Relaxed structures from a DFT study of one Mo atom on free-standing monolayer 1H-NbS2 with two S vacancies, one in each face and as close as they can be

They can include metastable forms and reference structures, such as a clean host or a free molecule. Learned potentials proposed many of the starting structures, and made any amorphous part.

A slab (MoNb16S30, net moment 2 μB), relaxed in rev-vdW-DF2:
47
Lattice="13.3287 0 0 -6.6643 11.543 0 0 0 17" pbc="T T F"
S 4.754 8.513 6.71
S -4.828 8.68 6.846
S -1.646 2.974 6.93
S 3.264 11.527 6.884
S 3.256 5.662 7.038
S 6.658 5.704 6.987
S 9.958 5.79 7.045
S 1.588 8.652 7.018
S 6.638 0.038 7.126
S 4.945 2.834 7.116
S 8.282 2.854 7.066
S -0.046 5.77 7.057
S -1.668 8.696 7.074
S 3.205 0.03 7.175
S 1.585 2.73 7.154
Nb 6.536 9.285 8.041
Nb 11.508 1.031 8.345
Nb 4.979 6.701 8.492
Nb 8.23 6.776 8.536
Nb 3.304 9.61 8.488
Nb 8.406 0.945 8.634
Nb 6.624 3.841 8.636
Nb 9.957 3.836 8.568
Nb -0.028 3.869 8.626
Nb 1.635 6.737 8.597
Nb -1.709 6.771 8.62
Nb -3.347 9.623 8.647
Nb 4.986 0.941 8.713
Nb 3.282 3.819 8.671
Nb 0.008 9.621 8.651
Nb 1.603 0.921 8.835
S 4.979 8.646 10.02
S 8.068 8.939 10.033
Mo 6.015 10.808 9.954
S 11.651 2.791 10.085
S 3.333 5.788 10.143
S 6.637 5.811 10.124
S 9.914 5.813 10.125
S 1.72 8.677 10.148
S 6.721 0.016 10.215
S 4.974 2.886 10.229
S 8.337 2.88 10.168
S -0.031 5.78 10.184
S -1.698 8.686 10.215
S 3.598 11.464 10.193
S 1.587 2.845 10.268
S -3.387 11.537 10.29

A slab (MoNb16S30, net moment 2 μB), relaxed in rev-vdW-DF2:
47
Lattice="13.3287 0 0 -6.6643 11.543 0 0 0 17" pbc="T T F"
S -1.671 3.115 6.706
S 3.261 11.331 6.846
S 1.683 2.903 6.884
S -3.274 11.424 6.932
S 8.271 2.875 6.98
S 0.027 5.792 7.018
S 9.927 5.837 7.034
S 0.03 11.512 7.042
S 4.988 2.892 7.066
S 3.372 5.727 7.126
S 6.641 5.79 7.118
S -1.653 8.64 7.055
S 1.695 8.591 7.078
S 5.085 8.703 7.181
S 8.233 8.752 7.158
Nb 11.434 1.186 8.039
Nb 1.799 1.014 8.346
Nb 8.412 0.982 8.526
Nb -0.002 3.825 8.487
Nb 9.982 3.829 8.485
Nb 5.007 0.95 8.567
Nb 3.278 3.741 8.635
Nb 6.671 3.824 8.634
Nb -1.657 6.701 8.596
Nb -3.303 9.58 8.63
Nb 0.035 9.586 8.62
Nb 3.336 9.573 8.649
Nb 1.661 6.67 8.651
Nb 4.984 6.701 8.715
Nb 8.326 6.74 8.672
Nb 6.66 9.635 8.845
S 10.378 0.03 10.029
Mo -0.309 0.88 9.952
S 11.659 2.854 10.019
S 3.254 0.007 10.087
S 8.379 2.834 10.119
S -0.017 5.663 10.147
S 10.002 5.703 10.143
S 0.079 11.541 10.119
S 1.462 2.647 10.194
S 4.986 2.83 10.168
S 3.313 5.663 10.216
S 6.674 5.735 10.227
S -1.647 8.62 10.186
S 1.699 8.618 10.211
S -4.994 8.688 10.274
S 5.013 8.651 10.294

A slab (MoNb16S30, net moment 2 μB), relaxed in rev-vdW-DF2:
47
Lattice="13.3287 0 0 -6.6643 11.543 0 0 0 17" pbc="T T F"
S 1.675 3.136 6.709
S -3.257 11.348 6.844
S -1.679 2.919 6.883
S 3.27 11.446 6.929
S 5.062 2.891 6.983
S -0.026 5.809 7.02
S 3.397 5.857 7.034
S -0.029 11.532 7.041
S 8.341 2.909 7.065
S 9.958 5.74 7.123
S 6.69 5.81 7.117
S -1.692 8.605 7.075
S 1.65 8.662 7.053
S 8.248 8.718 7.174
S 5.101 8.774 7.154
Nb 1.901 1.205 8.036
Nb 11.532 1.024 8.339
Nb 4.922 0.996 8.533
Nb 0 3.843 8.487
Nb 3.36 3.848 8.489
Nb 8.323 0.966 8.567
Nb 6.655 3.848 8.634
Nb 10.056 3.757 8.632
Nb 1.661 6.728 8.597
Nb -3.337 9.593 8.645
Nb -0.043 9.606 8.62
Nb 3.303 9.595 8.624
Nb -1.658 6.691 8.651
Nb 8.353 6.72 8.712
Nb 5 6.756 8.67
Nb 6.675 9.659 8.837
Mo 0.322 0.893 9.949
S 2.963 0.052 10.031
S 1.676 2.873 10.015
S 6.593 0.018 10.125
S 10.08 0.022 10.081
S 4.957 2.855 10.124
S 0.019 5.681 10.146
S 3.327 5.725 10.144
S -1.456 2.656 10.19
S 8.347 2.849 10.166
S 10.019 5.678 10.215
S 6.66 5.759 10.225
S -1.698 8.637 10.213
S 1.648 8.645 10.186
S 5 8.711 10.267
S 8.317 8.673 10.291

A slab (MoNb16S30, net moment 2 μB), relaxed in rev-vdW-DF2:
47
Lattice="13.3287 0 0 -6.6643 11.543 0 0 0 17" pbc="T T F"
S -3.397 10.707 6.161
S 8.028 8.627 7.22
S 9.934 5.778 7.304
S -1.518 8.608 7.268
S 9.989 0.06 7.417
S 1.537 2.675 7.408
S 11.584 2.894 7.389
S -0.019 5.744 7.384
S 3.278 5.655 7.448
S 6.574 5.747 7.42
S 1.653 8.647 7.421
S 4.932 8.668 7.371
Nb 3.279 0.969 7.509
S 8.266 2.9 7.467
S 6.531 0.068 7.625
S 4.903 2.798 7.599
Nb -3.416 9.574 8.483
Nb 6.573 9.722 8.836
Nb 11.685 1.031 8.914
Nb -1.745 6.714 8.873
Nb 8.31 6.761 8.878
Nb -0.071 3.848 8.974
Nb 9.933 3.947 8.955
Nb 1.638 6.687 8.98
Nb 4.906 6.717 8.981
Nb 0.03 9.615 8.992
Nb 3.323 9.664 8.963
Mo 1.148 1.041 9.136
Nb 8.324 1.009 9.05
Nb 3.219 3.856 9.12
Nb 6.641 3.901 9.056
Nb 5.281 1.189 9.56
S 3.215 0.013 9.85
S -1.83 8.748 10.324
S -5.037 8.819 10.292
S 10.115 0.044 10.534
S 11.594 2.891 10.509
S -0.1 5.805 10.503
S -3.385 5.869 10.501
S 6.661 5.889 10.517
S 1.675 8.637 10.537
S 5.08 8.765 10.478
S 1.497 2.803 10.624
S 8.346 2.952 10.579
S 3.274 5.795 10.602
S 4.971 3.128 10.839
S 0.181 11.435 10.776

A slab (MoNb16S30, net moment 2 μB), relaxed in rev-vdW-DF2:
47
Lattice="13.3287 0 0 -6.6643 11.543 0 0 0 17" pbc="T T F"
S 4.993 8.711 6.733
S 8.308 8.673 6.71
S -1.466 2.659 6.808
S 8.338 2.847 6.834
S 10.01 5.679 6.787
S 6.652 5.757 6.772
S -1.707 8.635 6.785
S 1.643 8.645 6.816
S 6.588 0.016 6.876
S 10.074 0.023 6.916
S 4.95 2.854 6.876
S 0.009 5.679 6.852
S 3.318 5.728 6.857
S 2.955 0.051 6.966
Mo 0.311 0.894 7.045
S 1.665 2.873 6.981
Nb 6.668 9.658 8.166
Nb -1.664 6.69 8.35
Nb 8.341 6.72 8.288
Nb 4.998 6.756 8.329
Nb 8.321 0.967 8.434
Nb 10.048 3.756 8.368
Nb 6.649 3.851 8.365
Nb 1.646 6.724 8.403
Nb -3.341 9.595 8.353
Nb -0.054 9.602 8.38
Nb 3.299 9.598 8.375
Nb 4.912 0.992 8.464
Nb -0.007 3.842 8.512
Nb 3.35 3.845 8.508
Nb 11.526 1.026 8.657
Nb 1.891 1.205 8.959
S 8.241 8.718 9.825
S 5.092 8.77 9.846
S 8.333 2.909 9.935
S 9.95 5.741 9.875
S 6.682 5.808 9.885
S -1.701 8.605 9.927
S 1.645 8.663 9.944
S 5.052 2.889 10.013
S -0.035 5.806 9.982
S 3.388 5.858 9.961
S -0.036 11.531 9.956
S 11.642 2.918 10.117
S 3.266 11.445 10.071
S -3.266 11.349 10.154
S 1.668 3.134 10.29

A slab (MoNb16S30, net moment 2 μB), relaxed in rev-vdW-DF2:
47
Lattice="13.3287 0 0 -6.6643 11.543 0 0 0 17" pbc="T T F"
S -3.12 11.452 6.705
S 1.526 3.076 6.848
S -4.98 8.653 6.878
S 4.875 8.683 6.931
S 6.764 0.046 7.026
S 5.024 2.965 6.978
S 3.305 5.776 7.042
S -1.647 8.641 7.015
S 8.368 2.917 7.117
S -0.061 5.802 7.087
S 6.682 5.795 7.065
S 9.943 5.779 7.12
S 1.652 8.667 7.06
S 10.137 0.058 7.161
S 11.67 2.806 7.183
Nb 1.986 1.069 8.035
Nb 6.655 9.503 8.334
Nb 5.002 1.01 8.485
Nb 3.318 3.785 8.533
Nb -3.336 9.649 8.482
Nb 6.646 3.868 8.635
Nb 1.642 6.732 8.626
Nb 4.994 6.755 8.569
Nb 8.27 6.857 8.631
Nb 3.296 9.633 8.628
Nb -0.019 9.658 8.595
Nb 8.336 0.983 8.671
Nb -0.03 3.882 8.654
Nb 9.986 3.896 8.713
Nb -1.721 6.786 8.65
Nb 11.691 0.974 8.847
S 3.32 0.038 10.013
S 1.515 2.562 10.034
Mo -5.734 11.4 9.952
S 6.609 0.049 10.148
S 4.94 2.889 10.127
S 3.309 5.721 10.128
S -1.74 8.746 10.145
S 5.054 8.749 10.081
S 8.305 2.917 10.225
S -0.046 5.785 10.21
S 6.632 5.83 10.167
S 9.916 5.863 10.218
S 1.629 8.678 10.184
S -5.095 8.976 10.186
S 10.027 0.001 10.271
S 11.655 2.894 10.295

A slab (MoNb16S30, net moment 2 μB), relaxed in rev-vdW-DF2:
47
Lattice="13.3287 0 0 -6.6643 11.543 0 0 0 17" pbc="T T F"
S 3.53 11.423 6.699
S 3.278 0.003 6.791
S 6.66 0.007 6.781
S 1.55 2.902 6.839
S 4.974 2.907 6.834
S 8.285 2.893 6.818
S 1.656 8.644 6.845
S -1.791 8.681 6.836
S 11.616 2.814 6.93
S -0.079 5.761 6.858
S 3.273 5.792 6.911
S 6.581 5.819 6.895
S 9.872 5.862 6.883
S 4.909 8.628 7.018
S 8.011 8.966 7.043
Mo 5.845 10.79 7.143
Nb 8.364 0.959 8.316
Nb -0.051 9.643 8.337
Nb 4.957 0.982 8.357
Nb 1.809 1.07 8.375
Nb 3.299 3.829 8.417
Nb 6.62 3.893 8.414
Nb 9.905 3.895 8.397
Nb 1.567 6.718 8.444
Nb -1.726 6.759 8.415
Nb 3.189 9.636 8.45
Nb -3.376 9.655 8.44
Nb -0.07 3.879 8.471
Nb 8.191 6.768 8.487
Nb 11.229 1.098 8.613
Nb 4.941 6.641 8.558
Nb 6.457 9.178 9.065
S 13.234 0.039 9.408
S 6.705 0.033 9.888
S 8.298 2.778 9.935
S 3.333 0.037 9.988
S 1.62 2.893 9.999
S 4.98 2.862 9.957
S 3.209 5.7 10.023
S -0.094 5.797 10.013
S 9.916 5.786 9.971
S -1.689 8.703 9.953
S 1.55 8.712 9.976
S 11.563 2.98 10.085
S 6.633 5.71 10.076
S -4.858 8.642 10.213
S 4.588 8.545 10.301

A slab (MoNb16S30, net moment 2 μB), relaxed in rev-vdW-DF2:
47
Lattice="13.3287 0 0 -6.6643 11.543 0 0 0 17" pbc="T T F"
S 1.461 2.779 6.7
S 5.024 2.924 6.82
S -0.007 5.785 6.844
S 3.337 5.775 6.783
S 6.689 5.779 6.832
S -4.929 8.741 6.833
S 5.023 8.707 6.791
S 1.75 8.754 6.838
S 3.289 0.076 6.924
S 6.804 0.062 6.884
S 8.41 2.934 6.888
S -3.283 5.805 6.906
S -1.64 8.728 6.851
S 10.413 0.126 7.045
S -1.652 2.975 7.018
Mo -0.241 1.089 7.14
Nb 3.304 3.819 8.314
Nb 1.707 6.768 8.338
Nb 5.073 1.015 8.394
Nb 6.727 3.858 8.414
Nb -1.631 6.824 8.44
Nb 5.036 6.762 8.357
Nb 8.333 6.769 8.41
Nb 6.691 9.442 8.369
Nb 3.385 9.642 8.442
Nb 0.038 9.654 8.412
Nb 8.418 1.074 8.489
Nb 0.079 3.965 8.451
Nb -3.267 9.656 8.465
Nb 1.996 1.268 8.612
Nb 9.937 3.941 8.558
Nb 11.382 1.363 9.062
S 0.072 0.06 9.406
S 4.916 2.969 9.931
S 3.34 5.723 9.885
S 6.711 0.06 9.969
S 0.101 5.844 9.978
S 6.65 5.8 9.954
S -3.335 5.911 10.022
S 5.028 8.643 9.984
S -4.973 8.686 9.994
S -1.604 8.722 10.013
S 1.713 8.658 9.952
S 3.454 0.032 10.082
S 8.288 2.947 10.084
S 3.237 11.44 10.212
S -1.567 3.297 10.3
